Relaxed structures from a DFT study of an O vacancy holding one H in amorphous In-Al-Zn oxide (In:Al:Zn = 3:1:2)

They can include metastable forms and reference structures, such as a clean host or a free molecule. Learned potentials proposed many of the starting structures, and made any amorphous part.

A periodic cell (Al11HIn33O87Zn22, charge +1), relaxed in r2SCAN:
154
Lattice="12.4823 0 0 0 12.4823 0 0 0 12.4823" pbc="T T T"
O 4.76 4.549 0.038
O 1.354 9.263 0.119
O 0.049 3.127 0.225
O 2.125 5.502 0.172
Al 7.12 8.637 0.199
O 6.896 6.92 0.302
In 4.073 9.87 0.362
O 11.024 11.599 0.425
In 0.776 11.203 0.543
Zn 6.235 3.454 0.602
In 12.466 5.17 0.581
O 2.933 2.472 0.744
In 8.711 5.999 0.69
O 6.138 9.97 0.821
Zn 9.354 3.201 0.945
Al 1.201 2.034 0.998
O 3.172 11.652 1.044
O 8.61 8.902 1.124
Zn 10.45 9.784 1.073
O 10.459 4.821 1.239
In 2.112 7.59 1.239
Al 9.858 0.269 1.34
O 0.004 7.139 1.312
Zn 7.628 11.103 1.273
O 7.838 0.658 1.436
In 4.356 0.967 1.369
In 3.341 4.49 1.572
O 5.685 2.593 2.25
O 9.309 11.29 2.303
O 10.783 1.372 2.362
O 3.352 9.132 2.365
H 5.96 7.344 2.546
O 3.082 6.322 2.635
O 1.124 1.659 2.687
O 0.38 4.645 2.683
O 8.931 6.724 2.689
O 0.728 11.125 2.703
O 8.639 3.524 2.796
Al 8.944 8.498 2.83
O 10.744 8.799 2.868
In 11.31 6.663 2.983
In 11.14 3.45 3.066
Zn 4.605 7.813 3.145
In 7.537 1.802 3.174
In 2.797 10.975 3.194
O 3.883 0.42 3.306
O 3.196 3.702 3.603
In 12.181 0.448 3.71
Zn 5.135 3.56 3.897
Zn 12.153 9.794 3.866
Zn 2.479 1.822 4.061
In 1.804 5.353 4.139
O 8.16 9.417 4.068
In 8.284 5.17 4.199
O 10.517 5.134 4.253
O 0.209 6.925 4.534
In 9.065 11.278 4.46
O 8.664 0.821 4.615
O 6.032 5.067 4.586
O 11.174 11.315 4.672
O 6.199 2.047 4.848
O 11.464 2.297 4.763
In 4.872 0.353 5.141
O 5.271 8.235 5.087
O 1.058 9.566 5.248
O 3.451 11.036 5.234
O 1.13 0.633 5.319
O 2.776 6.904 5.349
Zn 7.25 8.341 5.385
O 8.297 6.736 5.566
Al 1.29 7.858 5.607
Zn 9.768 2.026 5.693
O 3.533 1.737 5.805
O 8.489 3.67 5.808
Zn 11.624 5.404 5.809
In 4.828 6.298 5.839
O 0.857 4.438 5.861
O 6.1 11.455 5.898
Al 7.095 2.704 6.24
Zn 1.643 11.342 6.169
In 0.401 2.418 6.312
In 4.796 9.821 6.396
Zn 11.2 10.738 6.573
O 9.196 11.178 6.636
Zn 3.951 3.285 6.751
O 10.781 8.881 6.875
O 7.066 9.348 7.124
O 3.577 5.066 7.188
O 0.703 7.275 7.176
O 5.859 3.297 7.31
O 7.784 1.498 7.403
O 10.933 1.95 7.37
In 8.395 5.763 7.362
In 7.412 11.876 7.43
O 10.704 5.941 7.452
O 6.134 6.242 7.541
Zn 9.013 9.283 7.526
Zn 1.697 5.601 7.551
O 0.135 11.482 7.626
Zn 3.155 0.889 7.696
Al 11.524 7.559 7.681
O 2.008 2.438 7.771
O 2.897 11.486 8.063
O 4.496 8.83 8.181
O 5.101 0.881 8.313
Zn 11.781 0.507 8.466
O 8.485 7.532 8.608
O 8.347 4.243 8.729
O 0.471 4.52 8.708
In 6.426 8.057 8.695
Al 6.133 2.281 8.785
In 9.328 2.3 8.8
Zn 1.321 10.552 8.944
In 4.788 5.309 8.95
Al 1.272 3.067 9.22
O 6.649 11.301 9.301
O 11.334 7.587 9.438
O 9.309 10.194 9.508
In 11.251 5.37 9.607
O 1.574 8.804 9.611
In 4.522 11.727 9.557
O 2.877 6.178 9.672
O 0.367 1.672 9.756
O 5.161 3.445 9.773
O 10.381 0.599 9.877
O 7.504 1.939 9.944
In 3.53 8.243 10.028
O 5.4 6.935 10.164
O 10.421 3.538 10.288
In 9.447 8.087 10.385
Al 7.795 10.576 10.379
O 3.325 0.759 10.48
O 2.236 3.654 10.549
Zn 8.513 4.485 10.597
O 0.342 11.215 10.608
Zn 1.53 0.308 10.659
O 4.19 10.147 10.791
In 10.693 11.195 10.809
Al 1.933 5.365 10.882
O 7.45 8.944 10.952
O 0.253 6.024 11.059
In 0.194 8.298 11.056
In 3.944 2.636 11.226
O 9.515 6.148 11.189
In 11.437 1.96 11.328
O 10.827 9.146 11.678
In 7.625 1.074 11.779
O 8.254 11.556 11.751
Zn 5.171 6.423 12.075
O 5.575 1.564 12.224
O 3.76 7.816 12.284
O 0.762 0.7 12.44
O 7.904 4.074 12.399
O 9.683 1.564 12.459

A periodic cell (Al11HIn33O87Zn22, charge +1), relaxed in HSE06:
154
Lattice="12.4823 0 0 0 12.4823 0 0 0 12.4823" pbc="T T T"
O 0.797 0.67 0.001
O 4.751 4.58 0.074
O 1.282 9.258 0.126
O 0.063 3.113 0.209
O 2.108 5.499 0.168
Al 7.141 8.633 0.191
O 6.901 6.924 0.294
In 4.116 9.877 0.362
O 11.006 11.607 0.394
In 0.722 11.186 0.538
Zn 6.226 3.484 0.61
In 12.469 5.153 0.597
In 8.714 6.007 0.691
O 2.939 2.481 0.755
O 6.163 9.951 0.827
Al 1.205 2.029 1.007
Zn 9.342 3.21 0.959
Zn 10.424 9.787 1.05
O 8.632 8.865 1.112
O 3.285 11.662 1.065
O 10.462 4.82 1.24
In 2.097 7.609 1.231
Zn 7.627 11.125 1.242
Al 9.85 0.279 1.327
O 0.015 7.105 1.348
O 7.846 0.671 1.428
In 4.378 0.997 1.377
In 3.318 4.51 1.572
O 10.794 1.369 2.345
O 5.713 2.584 2.261
O 3.34 9.145 2.345
O 9.311 11.28 2.266
H 5.94 7.325 2.542
O 3.037 6.332 2.628
O 1.126 1.665 2.693
O 0.376 4.603 2.686
O 8.928 6.708 2.692
O 0.758 11.13 2.688
O 8.641 3.513 2.812
Al 8.953 8.479 2.819
O 10.748 8.788 2.861
In 11.301 6.656 2.987
In 11.133 3.439 3.086
Zn 4.579 7.814 3.142
In 7.549 1.794 3.179
In 2.829 11.002 3.155
O 3.896 0.45 3.314
O 3.204 3.718 3.591
In 12.192 0.452 3.697
Zn 12.18 9.791 3.846
Zn 5.148 3.547 3.896
O 8.167 9.402 4.048
Zn 2.489 1.835 4.063
In 1.785 5.34 4.127
In 8.285 5.146 4.217
O 10.514 5.13 4.243
In 9.101 11.247 4.42
O 0.2 6.901 4.535
O 8.672 0.77 4.565
O 6.013 5.058 4.61
O 11.196 11.311 4.647
O 11.446 2.268 4.762
O 6.217 2.019 4.865
In 4.859 0.356 5.146
O 5.242 8.22 5.101
O 3.449 11.025 5.203
O 1.142 0.642 5.3
O 1.051 9.536 5.257
O 2.754 6.851 5.371
Zn 7.233 8.324 5.356
O 8.27 6.705 5.578
Al 1.277 7.831 5.609
Zn 9.754 1.957 5.712
O 3.55 1.75 5.831
O 8.496 3.642 5.789
O 0.838 4.413 5.848
Zn 11.609 5.402 5.807
In 4.818 6.285 5.851
O 6.037 11.478 5.985
Zn 1.64 11.337 6.143
In 0.384 2.398 6.303
Al 7.141 2.647 6.255
In 4.779 9.818 6.391
Zn 11.208 10.715 6.558
O 9.198 11.13 6.588
Zn 4.05 3.277 6.77
O 10.786 8.862 6.881
O 7.066 9.324 7.098
O 3.591 5.037 7.214
O 0.695 7.251 7.175
O 7.947 1.432 7.318
O 5.936 3.253 7.344
O 10.965 1.955 7.382
In 8.378 5.769 7.38
In 7.453 11.852 7.415
Zn 1.682 5.549 7.48
O 10.698 5.932 7.459
Zn 9.011 9.257 7.508
O 6.105 6.237 7.561
O 0.13 11.492 7.609
Zn 3.143 0.908 7.709
Al 11.523 7.542 7.682
O 1.945 2.412 7.775
O 2.904 11.504 8.076
O 4.488 8.841 8.172
O 5.076 0.936 8.381
Zn 11.8 0.518 8.488
O 8.465 7.534 8.615
O 8.374 4.252 8.727
O 0.492 4.546 8.739
In 6.409 8.062 8.667
In 9.336 2.311 8.784
Al 6.082 2.326 8.863
Zn 1.316 10.569 8.936
In 4.745 5.364 8.988
Al 1.261 3.072 9.228
O 6.647 11.297 9.267
O 11.325 7.575 9.435
O 9.306 10.217 9.502
In 11.261 5.376 9.605
O 1.572 8.825 9.626
In 4.52 11.746 9.562
O 2.884 6.211 9.722
O 0.361 1.69 9.799
O 5.138 3.508 9.808
O 10.378 0.617 9.883
O 7.499 1.942 9.916
In 3.525 8.277 10.032
O 5.392 6.988 10.168
O 10.426 3.555 10.275
In 9.441 8.096 10.376
Al 7.787 10.587 10.362
O 3.334 0.765 10.518
O 2.243 3.665 10.541
Zn 8.534 4.507 10.601
O 0.33 11.245 10.587
Zn 1.531 0.334 10.693
O 4.201 10.167 10.794
In 10.695 11.205 10.784
Al 1.91 5.37 10.878
In 0.182 8.295 11.035
O 7.475 8.96 10.955
O 0.235 6.033 11.076
In 3.927 2.646 11.241
O 9.505 6.173 11.2
In 11.416 1.986 11.327
O 10.826 9.159 11.645
O 8.208 11.584 11.73
In 7.626 1.1 11.767
Zn 5.157 6.456 12.086
O 5.588 1.61 12.226
O 3.737 7.848 12.288
O 7.906 4.086 12.404
O 9.675 1.58 12.452
